Relaxed structures: In0.25Ga0.75As/In0.4375Ga0.5625As on GaAs(001)

Each layer is strained to the substrate's lattice, and an alloy is one quasirandom cell.

A superlattice of the two layers (As48Ga31In17), relaxed in r2SCAN:
96
Lattice="7.9917 0 0 0 7.9917 0 0 0 35.6649" pbc="T T T"
Ga 4.048 4.005 0.723
Ga 7.929 4.011 0.664
Ga 4.062 7.976 0.733
In 7.933 7.973 0.677
As 1.976 3.995 2.001
As 2.082 0 2.096
As 6.003 4.007 2.22
As 5.921 7.986 2.313
In 2.002 2.023 3.673
Ga 5.983 2.018 3.699
In 2.002 5.968 3.673
Ga 5.984 5.977 3.688
As 4.078 2.009 5.222
As 7.904 1.999 5.21
As 4.093 5.98 5.199
As 7.89 5.991 5.187
Ga 4.04 4.008 6.61
Ga 7.939 4.009 6.611
Ga 4.041 7.976 6.611
Ga 7.942 7.977 6.61
As 2.004 4.079 7.944
As 1.995 7.904 7.964
As 5.993 0.002 8.092
As 5.978 3.995 8.073
In 2.012 2.008 9.492
Ga 5.98 2.012 9.492
Ga 2.012 5.977 9.472
Ga 5.984 5.981 9.485
As 7.982 5.908 10.873
As 4.013 5.994 10.93
As 4.102 1.993 11.02
As 7.884 2.087 10.968
Ga 4.041 4.012 12.386
Ga 7.931 4.019 12.423
Ga 4.055 7.971 12.395
In 7.935 7.968 12.443
As 2.011 3.998 13.717
As 2.119 0 13.813
As 5.957 4.014 13.925
As 5.871 7.983 14.018
In 2.062 2.025 15.391
Ga 5.923 2.02 15.4
In 2.065 5.968 15.392
Ga 5.927 5.978 15.398
As 7.897 2.001 16.799
As 7.891 5.991 16.783
As 4.088 2.01 17.029
As 4.103 5.981 17.013
Ga 4.055 4.007 18.44
In 7.941 4.006 18.423
Ga 4.056 7.978 18.444
In 7.944 7.981 18.418
As 2.099 4.076 19.862
As 2.089 7.912 19.882
As 5.912 0.008 20.031
As 5.895 3.99 20.014
In 2.042 2.011 21.419
Ga 5.938 2.012 21.436
Ga 2.051 5.981 21.367
Ga 5.95 5.983 21.412
As 0.011 5.918 22.739
As 7.886 2.091 22.87
As 3.992 5.994 22.87
As 4.093 1.993 23.002
Ga 4.018 4.033 24.333
Ga 7.95 4.045 24.315
Ga 4.032 7.95 24.341
In 7.96 7.959 24.344
As 1.997 4.002 25.68
As 2.109 0.003 25.781
As 5.973 4.103 25.796
As 5.886 7.891 25.895
In 2.075 2.03 27.369
In 5.937 2.025 27.376
In 2.059 5.97 27.367
Ga 5.933 5.973 27.367
As 7.889 5.988 28.771
As 0.014 1.999 28.898
As 4.1 5.978 28.989
As 4.003 2.005 29.117
Ga 4.031 4.031 30.466
In 7.959 4.037 30.458
Ga 4.033 7.949 30.472
In 7.962 7.945 30.452
As 2.103 4.11 31.921
As 2.092 7.874 31.941
As 5.889 3.998 32.018
As 5.906 7.986 32.038
In 2.049 2.008 33.427
Ga 5.933 2.01 33.43
Ga 5.945 5.979 33.435
Ga 2.061 5.977 33.464
As 7.977 5.905 34.782
As 7.882 2.087 34.852
As 4.101 1.992 35.015
As 4.029 5.993 34.95
